Relaxed structures: Pnma LaAsTe(100) on R-3m RbErS2(0001)

2 cells of LaAsTe(100) on 6 of RbErS2(0001), with [010] along [11-20]; the film is strained by +0.3% and −4.4% in the plane and +1.8% along its normal. The learned potential PET-MAD placed the film on the substrate, for up to three pairs of terminations. DFT then relaxed up to 6 Å on each side of the interface, with the rest of the substrate held and the rest of the film rigid, and the same atoms of each slab alone.

The interface (24 As, 18 Er, 24 La, 18 Rb, 36 S and 24 Te atoms), relaxed in r2SCAN+rVV10:
144
Lattice="-1.9996 3.4635 0 -17.9968 -10.3904 0 0 0 60.48" pbc="T T F"
Rb -16.019 -6.94 6.856
Rb -10.021 -3.477 6.856
Rb -4.022 -0.013 6.856
S -17.998 -8.079 8.94
S -14.004 -8.083 8.919
S -11.999 -4.616 8.94
S -8.005 -4.62 8.919
S -6 -1.153 8.94
S -2.006 -1.156 8.919
Er -16.018 -9.246 10.433
Er -13.988 -5.767 10.398
Er -10.019 -5.783 10.433
Er -7.989 -2.304 10.398
Er -4.021 -2.319 10.433
Er -1.99 1.16 10.398
S -15.988 -6.919 11.918
S -12.013 -6.933 11.918
S -9.989 -3.455 11.918
S -6.014 -3.469 11.918
S -3.99 0.008 11.918
S -0.015 -0.006 11.918
Rb -17.997 -8.081 14.237
Rb -13.997 -8.081 14.237
Rb -11.998 -4.618 14.237
Rb -7.999 -4.618 14.237
Rb -5.999 -1.154 14.237
Rb -2 -1.154 14.237
S -15.997 -9.236 16.58
S -13.998 -5.772 16.58
S -9.998 -5.772 16.58
S -7.999 -2.309 16.58
S -3.999 -2.309 16.58
S -2 1.155 16.58
Er -15.997 -6.927 18.041
Er -11.998 -6.927 18.041
Er -9.998 -3.463 18.041
Er -5.999 -3.463 18.041
Er -3.999 0 18.041
Er 0 0 18.041
S -17.997 -8.081 19.502
S -13.997 -8.081 19.502
S -11.998 -4.618 19.502
S -7.999 -4.618 19.502
S -5.999 -1.154 19.502
S -2 -1.154 19.502
Rb -15.997 -9.236 21.845
Rb -13.998 -5.772 21.845
Rb -9.998 -5.772 21.845
Rb -7.999 -2.309 21.845
Rb -3.999 -2.309 21.845
Rb -2 1.155 21.845
S -15.998 -6.927 24.209
S -11.986 -6.92 24.236
S -9.995 -3.462 24.173
S -7.984 0.008 24.231
S -0.042 -0.024 24.229
S -3.969 0.018 24.304
Er -18.011 -8.09 25.643
Er -9.983 -1.146 25.592
Er -16 -4.62 25.651
Er -11.968 -4.601 25.68
Er -5.995 -1.153 25.734
Er -2.012 -1.162 25.773
S -16.073 -9.28 27.112
S -14.007 -5.778 27.129
S -9.899 -5.716 27.092
S -6.017 1.143 27.113
S -8.096 -2.366 27.233
S -1.902 1.211 27.285
Rb -13.706 -3.301 29.312
La -17.853 -10.306 29.438
Rb -14.364 -8.284 29.489
La -10.106 -1.218 29.481
Rb -5.013 -0.586 29.652
As -17.043 -7.526 30.978
Te -10.864 -3.965 30.956
As -7.588 -2.072 31.119
Te -2.353 0.951 31.062
As -16.642 -9.604 32.392
As -7.389 -4.266 32.432
Te -14.911 -3.993 32.53
Te -5.919 1.199 32.608
La -12.204 -2.43 33.525
La -1.267 -0.732 33.59
La -15.674 -6.739 33.898
La -6.616 -1.509 34.007
Te -18.416 -8.319 34.975
As -12.95 -5.177 35.033
Te -9.418 -3.126 34.968
As -3.962 0.013 35.058
Te -14.722 -8.493 36.493
Te -5.723 -3.297 36.493
As -13.219 -3.033 36.463
As -4.221 2.162 36.463
La -17.47 -10.074 37.544
La -8.471 -4.878 37.544
La -13.971 -5.746 37.984
La -4.973 -0.551 37.984
Te -11.222 -4.162 39.033
Te -2.224 1.033 39.033
As -16.721 -7.365 39.066
As -7.722 -2.169 39.066
As -16.444 -9.487 40.484
As -7.445 -4.292 40.484
Te -14.936 -4.023 40.516
Te -5.938 1.172 40.516
La -12.19 -2.44 41.569
La -3.192 2.755 41.569
La -15.688 -6.767 42.004
La -6.689 -1.571 42.004
Te -18.435 -8.354 43.053
As -12.943 -5.155 43.089
Te -9.436 -3.159 43.053
As -3.944 0.04 43.089
Te -14.722 -8.493 44.537
Te -5.723 -3.297 44.537
As -13.219 -3.033 44.507
As -4.221 2.162 44.507
La -17.47 -10.074 45.588
La -8.471 -4.878 45.588
La -13.971 -5.746 46.028
La -4.973 -0.551 46.028
As -16.721 -7.365 47.11
Te -11.222 -4.162 47.077
As -7.722 -2.169 47.11
Te -2.224 1.033 47.077
As -18.473 -6.056 48.495
As -9.475 -0.861 48.495
Te -14.992 -4.039 48.599
Te -5.994 1.156 48.599
La -10.147 -5.853 49.599
La -1.149 -0.658 49.599
La -15.821 -6.827 50.018
La -6.822 -1.632 50.018
Te -18.461 -8.352 51.032
As -12.966 -5.17 51.042
Te -9.462 -3.157 51.032
As -3.967 0.026 51.042
As -11.28 -6.505 52.494
As -2.282 -1.31 52.494
Te -14.905 -8.602 52.749
Te -5.907 -3.407 52.749
La -14.033 -5.784 53.579
La -5.035 -0.589 53.579

The strained slab of Pnma LaAsTe(100) alone (24 As, 24 La and 24 Te atoms), relaxed in r2SCAN+rVV10:
72
Lattice="-1.9996 3.4635 0 -17.9968 -10.3904 0 0 0 38.4" pbc="T T F"
La -19.468 -6.623 7.386
La -10.469 -1.428 7.386
Te -11.335 -4.237 8.281
Te -2.336 0.958 8.281
As -16.695 -7.331 8.511
As -7.697 -2.136 8.511
Te -14.897 -3.986 9.928
Te -5.899 1.21 9.928
As -16.408 -9.472 9.998
As -7.41 -4.277 9.998
La -12.281 -2.477 10.959
La -3.283 2.718 10.959
La -15.539 -6.662 11.398
La -6.541 -1.467 11.398
Te -18.393 -8.31 12.325
Te -9.395 -3.115 12.325
As -12.924 -5.165 12.451
As -3.926 0.03 12.451
Te -14.678 -8.469 13.906
Te -5.679 -3.274 13.906
As -13.175 -3.01 13.877
As -4.177 2.185 13.877
La -17.426 -10.05 14.957
La -8.427 -4.855 14.957
La -13.927 -5.723 15.397
La -4.929 -0.528 15.397
Te -11.178 -4.139 16.446
Te -2.18 1.057 16.446
As -16.676 -7.341 16.479
As -7.678 -2.146 16.479
As -16.399 -9.463 17.897
As -7.401 -4.268 17.897
Te -14.892 -3.999 17.929
Te -5.894 1.196 17.929
La -12.146 -2.417 18.983
La -3.148 2.779 18.983
La -15.643 -6.743 19.417
La -6.645 -1.548 19.417
Te -18.391 -8.331 20.467
As -12.898 -5.132 20.502
Te -9.392 -3.136 20.467
As -3.9 0.063 20.502
As -13.175 -3.01 21.921
As -4.177 2.185 21.921
Te -14.678 -8.469 21.95
Te -5.679 -3.274 21.95
La -17.426 -10.05 23.002
La -8.427 -4.855 23.002
La -13.927 -5.723 23.441
La -4.929 -0.528 23.441
As -16.676 -7.341 24.523
Te -11.178 -4.139 24.49
As -7.678 -2.146 24.523
Te -2.18 1.057 24.49
As -18.429 -6.033 25.909
As -9.43 -0.838 25.909
Te -14.948 -4.016 26.012
Te -5.949 1.179 26.012
La -10.103 -5.83 27.012
La -1.105 -0.635 27.012
La -15.777 -6.804 27.432
La -6.778 -1.608 27.432
Te -18.417 -8.329 28.446
Te -9.418 -3.134 28.446
As -12.921 -5.146 28.455
As -3.923 0.049 28.455
As -11.236 -6.482 29.907
As -2.238 -1.286 29.907
Te -14.861 -8.579 30.162
Te -5.863 -3.383 30.162
La -13.989 -5.761 30.993
La -4.991 -0.566 30.993
